Relaxed crystal structures

BeIn2O4 (Pnma), relaxed in r2SCAN:
{"group": "Pnma", "cell": {"a": 10.595, "b": 6.233, "c": 4.812}, "sites": [["In", "4a", 0, 0, 0], ["In", "4c", 0.2768, 0.25, 0.9888], ["Be", "4c", 0.0955, 0.25, 0.4313], ["O", "4c", 0.094, 0.25, 0.7612], ["O", "4c", 0.4484, 0.25, 0.2175], ["O", "8d", 0.1628, 0.038, 0.2729]]}

ScInO3 (R3c), relaxed in r2SCAN:
{"group": "R3c", "cell": {"a": 5.412, "c": 14.463}, "sites": [["In", "6a", 0, 0, 0.287], ["Sc", "6a", 0, 0, -0.0002], ["O", "18b", 0.0418, 0.3606, 0.0634]]}
